Relaxed structures from a DFT study of EtSH adsorbed on dried amorphous SiO2, with strained, exposed Si and 1.4 free OH per nm²

They can include metastable forms and reference structures, such as a clean host or a free molecule. Learned potentials proposed many of the starting structures, and made any amorphous part.

A slab (C2H14O58SSi29), relaxed in r2SCAN+rVV10 with the first 34 atoms held:
104
Lattice="12.0481 0 0 -0.1842 12.0409 0 0 0 31" pbc="T T F"
H 6.495 8.504 5
H 1.397 2.37 5.221
H 5.891 4.253 5.189
H 11.44 11.547 5.236
O 0.269 11.591 5.618
O 0.771 2.226 5.933
O 8.161 3.645 6.092
H 10.633 4.226 6.212
Si 6.606 3.958 6.436
Si 6.571 8.685 6.449
Si 0.771 0.764 6.654
O 7.192 10.182 6.744
H 2.94 4.14 6.884
Si 9.444 3.98 7.027
O 5.941 2.668 7.147
O 7.549 7.546 7.092
O 5.076 8.57 7.086
O 2.237 0.405 7.21
O 6.488 5.182 7.481
O 9.145 0.083 7.704
O 11.695 0.874 7.784
O 9.067 5.368 7.81
O 3.884 10.753 7.875
O 9.703 2.679 7.951
Si 7.654 6.183 7.968
Si 7.948 10.878 8
Si 3.326 0.06 8.346
Si 10.2 1.178 8.301
Si 4.285 9.267 8.312
O 8.806 9.659 8.647
O 2.967 8.441 8.835
O 6.863 11.426 9.101
O 5.329 9.28 9.562
O 2.308 11.819 9.685
Si 2.951 4.277 8.355
O 3.027 5.874 8.494
O 4.482 1.143 8.649
Si 5.337 2.511 8.639
O 4.313 3.694 9.004
O 1.719 3.619 9.216
O 7.375 6.429 9.538
Si 2.873 7.026 9.585
O 6.564 2.651 9.681
O 10.381 1.06 9.881
O 1.431 6.786 10.287
Si 9.17 9.534 10.253
O 4.145 7.066 10.606
O 9.097 3.215 10.651
O 9.052 8.003 10.745
O 10.595 10.143 10.7
Si 7.07 11.583 10.683
Si 1.329 3.284 10.771
Si 7.63 2.541 10.879
O 11.77 3.094 10.903
Si 5.057 8.388 10.931
O 7.987 0.952 11.002
Si 10.389 2.253 10.975
Si 7.769 7.038 10.978
O 8.043 10.362 11.061
Si 2.041 0.267 11.176
O 2.087 1.913 11.248
O 6.476 7.882 11.525
O 0.331 11.887 11.53
O 5.769 11.673 11.633
O 1.755 4.591 11.686
Si 1.223 6.149 11.765
O 4.234 9.285 11.981
Si 11.353 10.724 12.024
O 8.151 5.917 12.068
O 7.041 3.041 12.276
O 2.847 11.6 12.259
O 10.173 1.519 12.378
O 11.762 6.137 12.356
O 0.24 9.507 12.562
O 1.981 7.268 12.698
Si 3.606 10.362 13.01
O 10.256 11.265 13.145
Si 9.272 0.429 13.252
H 4.665 3.523 13.289
O 7.705 11.51 13.342
Si 6.094 11.911 13.253
Si 1.231 8.548 13.422
Si 8.414 5.644 13.656
O 6.216 1.36 13.845
Si 7.444 2.644 13.846
O 2.476 9.525 13.89
O 4.867 10.986 13.876
Si 11.429 6.389 13.952
H 2.476 2.666 14.093
O 8.374 4.09 14.076
O 9.817 6.373 14.073
O 8.696 1.614 14.266
C 4.362 3.618 14.33
H 6.949 7.25 14.276
O 0.169 7.764 14.414
H 3.987 4.627 14.504
O 7.206 6.355 14.511
H 3.761 1.562 14.598
C 3.355 2.564 14.733
H 11.55 4.403 14.946
O 0.018 5.21 14.87
H 6.246 4.823 15.279
S 5.896 3.517 15.358
H 3.042 2.687 15.77

A slab (C2H14O58SSi29), relaxed in r2SCAN+rVV10 with the first 34 atoms held:
104
Lattice="12.0481 0 0 -0.1842 12.0409 0 0 0 31" pbc="T T F"
H 6.495 8.504 5
H 1.397 2.37 5.221
H 5.891 4.253 5.189
H 11.44 11.547 5.236
O 0.269 11.591 5.618
O 0.771 2.226 5.933
O 8.161 3.645 6.092
H 10.633 4.226 6.212
Si 6.606 3.958 6.436
Si 6.571 8.685 6.449
Si 0.771 0.764 6.654
O 7.192 10.182 6.744
H 2.94 4.14 6.884
Si 9.444 3.98 7.027
O 5.941 2.668 7.147
O 7.549 7.546 7.092
O 5.076 8.57 7.086
O 2.237 0.405 7.21
O 6.488 5.182 7.481
O 9.145 0.083 7.704
O 11.695 0.874 7.784
O 9.067 5.368 7.81
O 3.884 10.753 7.875
O 9.703 2.679 7.951
Si 7.654 6.183 7.968
Si 7.948 10.878 8
Si 3.326 0.06 8.346
Si 10.2 1.178 8.301
Si 4.285 9.267 8.312
O 8.806 9.659 8.647
O 2.967 8.441 8.835
O 6.863 11.426 9.101
O 5.329 9.28 9.562
O 2.308 11.819 9.685
Si 2.992 4.28 8.362
O 3.07 5.874 8.529
Si 5.355 2.496 8.63
O 4.485 1.14 8.656
O 4.353 3.691 9.016
O 1.763 3.615 9.215
O 7.38 6.416 9.546
O 6.665 2.613 9.562
Si 2.868 7.037 9.603
O 10.416 1.05 9.88
Si 9.156 9.514 10.249
O 1.417 6.791 10.285
O 10.632 10.07 10.579
O 9.191 3.204 10.684
O 4.105 7.117 10.661
Si 7.109 11.614 10.689
Si 7.713 2.535 10.766
Si 1.369 3.289 10.768
O 9.021 7.992 10.773
O 11.818 3.093 10.883
O 8.077 0.963 10.957
Si 10.469 2.214 11.004
Si 7.734 7.029 10.999
Si 5.047 8.423 10.951
O 8.057 10.376 11.081
Si 2.037 0.274 11.164
O 2.104 1.912 11.256
O 6.455 7.892 11.522
O 0.326 11.871 11.464
O 1.766 4.601 11.683
O 5.833 11.807 11.676
Si 1.204 6.142 11.759
Si 11.346 10.686 11.903
O 4.289 9.361 12.019
O 7.005 3.105 12.076
O 8.047 5.907 12.119
O 11.727 6.113 12.323
O 2.826 11.623 12.269
O 10.37 1.486 12.426
O 0.262 9.506 12.489
O 1.952 7.254 12.711
Si 3.612 10.419 13.034
O 10.198 11.169 12.957
Si 6.284 0.039 13.301
Si 9.399 0.487 13.38
Si 1.203 8.547 13.393
O 7.708 11.705 13.469
Si 7.366 2.74 13.617
Si 8.219 5.735 13.736
H 0.404 1.145 13.811
O 6.165 1.588 13.884
Si 11.384 6.341 13.918
O 2.458 9.54 13.878
O 4.849 11.145 13.889
O 8.7 1.938 14.011
O 9.785 6.077 14.096
O 7.632 4.259 14.217
O 0.063 7.778 14.345
H 6.448 6.867 14.49
O 7.404 6.87 14.556
H 1.813 0.585 14.724
C 0.775 0.913 14.809
H 11.778 4.361 14.82
O 0.108 5.242 14.841
H 11.842 10.927 14.909
H 0.765 1.826 15.409
C 11.816 11.864 15.465
S 10.218 0.198 15.56
H 10.303 1.495 15.904
H 0.085 11.659 16.487

A slab (C2H14O58SSi29), relaxed in r2SCAN+rVV10 with the first 34 atoms held:
104
Lattice="12.0481 0 0 -0.1842 12.0409 0 0 0 31" pbc="T T F"
H 6.495 8.504 5
H 1.397 2.37 5.221
H 5.891 4.253 5.189
H 11.44 11.547 5.236
O 0.269 11.591 5.618
O 0.771 2.226 5.933
O 8.161 3.645 6.092
H 10.633 4.226 6.212
Si 6.606 3.958 6.436
Si 6.571 8.685 6.449
Si 0.771 0.764 6.654
O 7.192 10.182 6.744
H 2.94 4.14 6.884
Si 9.444 3.98 7.027
O 5.941 2.668 7.147
O 7.549 7.546 7.092
O 5.076 8.57 7.086
O 2.237 0.405 7.21
O 6.488 5.182 7.481
O 9.145 0.083 7.704
O 11.695 0.874 7.784
O 9.067 5.368 7.81
O 3.884 10.753 7.875
O 9.703 2.679 7.951
Si 7.654 6.183 7.968
Si 7.948 10.878 8
Si 3.326 0.06 8.346
Si 10.2 1.178 8.301
Si 4.285 9.267 8.312
O 8.806 9.659 8.647
O 2.967 8.441 8.835
O 6.863 11.426 9.101
O 5.329 9.28 9.562
O 2.308 11.819 9.685
Si 2.992 4.28 8.363
O 3.072 5.874 8.53
Si 5.355 2.496 8.63
O 4.486 1.139 8.656
O 4.353 3.691 9.016
O 1.763 3.615 9.216
O 7.376 6.419 9.544
O 6.663 2.613 9.566
Si 2.872 7.037 9.605
O 10.413 1.047 9.88
Si 9.159 9.516 10.248
O 1.421 6.79 10.288
O 10.635 10.073 10.576
O 9.191 3.202 10.685
O 4.112 7.117 10.66
Si 7.11 11.614 10.689
Si 7.712 2.537 10.771
Si 1.369 3.288 10.769
O 9.024 7.994 10.772
O 11.818 3.088 10.883
O 8.075 0.964 10.963
Si 10.468 2.211 11.004
Si 7.733 7.033 10.993
Si 5.048 8.425 10.954
O 8.062 10.378 11.081
Si 2.04 0.274 11.165
O 2.106 1.912 11.256
O 6.466 7.911 11.521
O 0.328 11.873 11.467
O 1.76 4.599 11.686
O 5.835 11.803 11.678
Si 1.202 6.142 11.762
Si 11.35 10.685 11.902
O 4.288 9.364 12.018
O 7.01 3.108 12.083
O 8.049 5.917 12.117
O 11.723 6.115 12.321
O 2.829 11.625 12.271
O 10.369 1.478 12.424
O 0.263 9.503 12.485
O 1.949 7.253 12.714
Si 3.611 10.418 13.036
O 10.198 11.16 12.958
Si 6.285 0.037 13.303
Si 9.401 0.481 13.381
Si 1.203 8.546 13.394
O 7.709 11.691 13.478
Si 7.372 2.739 13.623
Si 8.192 5.732 13.734
H 0.4 1.209 13.794
O 6.17 1.585 13.884
Si 11.366 6.351 13.912
O 2.454 9.543 13.878
O 4.851 11.14 13.891
O 8.701 1.926 14.013
O 9.76 6.125 14.083
O 7.661 4.249 14.226
O 0.055 7.782 14.342
H 7.311 7.684 14.375
O 7.228 6.745 14.552
H 1.824 0.688 14.706
C 0.778 0.987 14.792
H 11.727 4.366 14.82
O 0.067 5.243 14.843
H -0.146 10.98 14.887
H 0.744 1.898 15.394
C 11.852 11.914 15.446
S 10.243 0.196 15.554
H 10.291 1.489 15.917
H 0.131 11.712 16.466

A slab (C2H14O58SSi29), relaxed in r2SCAN+rVV10 with the first 34 atoms held:
104
Lattice="12.0481 0 0 -0.1842 12.0409 0 0 0 31" pbc="T T F"
H 6.495 8.504 5
H 1.397 2.37 5.221
H 5.891 4.253 5.189
H 11.44 11.547 5.236
O 0.269 11.591 5.618
O 0.771 2.226 5.933
O 8.161 3.645 6.092
H 10.633 4.226 6.212
Si 6.606 3.958 6.436
Si 6.571 8.685 6.449
Si 0.771 0.764 6.654
O 7.192 10.182 6.744
H 2.94 4.14 6.884
Si 9.444 3.98 7.027
O 5.941 2.668 7.147
O 7.549 7.546 7.092
O 5.076 8.57 7.086
O 2.237 0.405 7.21
O 6.488 5.182 7.481
O 9.145 0.083 7.704
O 11.695 0.874 7.784
O 9.067 5.368 7.81
O 3.884 10.753 7.875
O 9.703 2.679 7.951
Si 7.654 6.183 7.968
Si 7.948 10.878 8
Si 3.326 0.06 8.346
Si 10.2 1.178 8.301
Si 4.285 9.267 8.312
O 8.806 9.659 8.647
O 2.967 8.441 8.835
O 6.863 11.426 9.101
O 5.329 9.28 9.562
O 2.308 11.819 9.685
Si 2.977 4.292 8.353
O 3.069 5.884 8.523
Si 5.341 2.506 8.635
O 4.484 1.142 8.652
O 4.331 3.696 9.007
O 1.741 3.637 9.199
O 7.4 6.396 9.556
Si 2.858 7.042 9.599
O 6.585 2.652 9.655
O 10.469 1.074 9.868
O 1.395 6.805 10.258
Si 9.105 9.521 10.28
O 9.169 3.245 10.532
O 4.086 7.125 10.668
O 10.52 10.164 10.733
Si 7.072 11.623 10.681
O 8.121 0.936 10.837
Si 7.738 2.513 10.755
Si 1.361 3.321 10.756
O 9.012 7.991 10.787
Si 10.451 2.296 10.918
O 11.805 3.157 10.877
Si 7.742 6.996 11.025
Si 5.054 8.418 10.953
O 7.947 10.333 11.084
Si 2.028 0.294 11.161
O 2.091 1.937 11.23
O 6.447 7.851 11.519
O 0.313 11.911 11.495
O 5.796 11.933 11.645
O 1.762 4.635 11.663
Si 1.188 6.176 11.741
O 4.319 9.384 12.014
Si 11.336 10.758 12.012
O 7.242 2.95 12.201
O 8.071 5.882 12.156
O 10.205 1.599 12.335
O 11.728 6.137 12.329
O 2.826 11.64 12.253
H 4.24 5.326 12.435
O 0.226 9.556 12.562
O 1.942 7.306 12.669
H 4.189 3.611 12.865
Si 3.615 10.44 13.02
O 10.267 11.335 13.148
Si 9.339 0.521 13.237
C 4.479 4.604 13.217
Si 6.267 0.082 13.28
O 7.701 11.723 13.305
H 5.558 4.617 13.352
Si 1.201 8.577 13.417
Si 7.551 2.641 13.766
Si 8.27 5.705 13.785
Si 11.418 6.342 13.938
O 2.479 9.552 13.86
O 4.856 11.177 13.861
O 6.264 1.574 14
O 9.827 6.096 14.118
H 3.928 7.277 14.108
O 8.834 1.738 14.265
O 7.845 4.166 14.287
H 2.684 4.935 14.406
O 0.102 7.772 14.363
C 3.769 4.94 14.513
O 7.402 6.765 14.609
O 0.162 5.23 14.822
H 6.443 6.64 14.764
H 11.758 4.399 14.98
S 4.258 6.561 15.196
H 4.023 4.229 15.301

A slab (C2H14O58SSi29), relaxed in r2SCAN+rVV10 with the first 34 atoms held:
104
Lattice="12.0481 0 0 -0.1842 12.0409 0 0 0 31" pbc="T T F"
H 6.495 8.504 5
H 1.397 2.37 5.221
H 5.891 4.253 5.189
H 11.44 11.547 5.236
O 0.269 11.591 5.618
O 0.771 2.226 5.933
O 8.161 3.645 6.092
H 10.633 4.226 6.212
Si 6.606 3.958 6.436
Si 6.571 8.685 6.449
Si 0.771 0.764 6.654
O 7.192 10.182 6.744
H 2.94 4.14 6.884
Si 9.444 3.98 7.027
O 5.941 2.668 7.147
O 7.549 7.546 7.092
O 5.076 8.57 7.086
O 2.237 0.405 7.21
O 6.488 5.182 7.481
O 9.145 0.083 7.704
O 11.695 0.874 7.784
O 9.067 5.368 7.81
O 3.884 10.753 7.875
O 9.703 2.679 7.951
Si 7.654 6.183 7.968
Si 7.948 10.878 8
Si 3.326 0.06 8.346
Si 10.2 1.178 8.301
Si 4.285 9.267 8.312
O 8.806 9.659 8.647
O 2.967 8.441 8.835
O 6.863 11.426 9.101
O 5.329 9.28 9.562
O 2.308 11.819 9.685
Si 2.94 4.269 8.346
O 2.977 5.87 8.438
O 4.478 1.153 8.647
Si 5.332 2.521 8.651
O 4.318 3.718 8.992
O 1.727 3.589 9.211
O 7.366 6.443 9.536
Si 2.861 7.007 9.55
O 6.508 2.645 9.771
O 10.335 1.049 9.889
Si 9.206 9.547 10.242
O 1.421 6.767 10.258
O 4.173 6.991 10.524
O 9.058 3.204 10.625
O 9.043 8.025 10.729
O 10.645 10.126 10.673
Si 7.069 11.551 10.68
Si 1.329 3.265 10.768
O 11.76 3.084 10.867
Si 5.011 8.351 10.891
Si 10.37 2.268 10.959
Si 7.601 2.55 10.95
Si 7.741 7.091 10.963
O 7.899 0.944 11.114
O 8.124 10.413 11.071
Si 2.053 0.244 11.193
O 2.076 1.893 11.257
O 6.445 7.927 11.512
O 5.742 11.455 11.573
O 0.341 11.865 11.561
O 1.741 4.584 11.667
Si 1.217 6.145 11.744
O 4.043 9.18 11.86
Si 11.327 10.725 12.034
O 8.12 6.007 12.084
O 2.863 11.552 12.265
O 10.125 1.584 12.383
O 7.151 3.085 12.405
O 11.775 6.132 12.376
O 1.967 7.288 12.646
O 0.159 9.497 12.639
Si 3.556 10.243 12.971
O 10.157 11.303 13.069
Si 9.18 0.476 13.198
Si 5.975 11.683 13.193
H 5.316 5.583 13.289
Si 1.214 8.533 13.427
O 7.606 11.569 13.407
H 4.73 3.187 13.504
O 5.575 1.078 13.575
H 3.599 5.425 13.657
Si 8.52 5.917 13.659
O 4.91 10.604 13.824
Si 7.808 3.058 13.915
O 2.438 9.497 13.907
O 8.816 4.348 13.998
Si 11.43 6.45 13.961
O 9.853 6.774 13.973
C 4.605 5.273 14.054
O 8.63 1.677 14.244
H 5.762 1.503 14.437
C 4.757 3.809 14.395
H 6.923 7.299 14.41
O 0.268 7.723 14.481
O 7.335 6.456 14.61
H 11.203 4.45 14.894
O 11.811 5.195 14.906
H 4.729 5.912 14.927
H 3.955 3.481 15.058
S 6.268 3.329 15.368
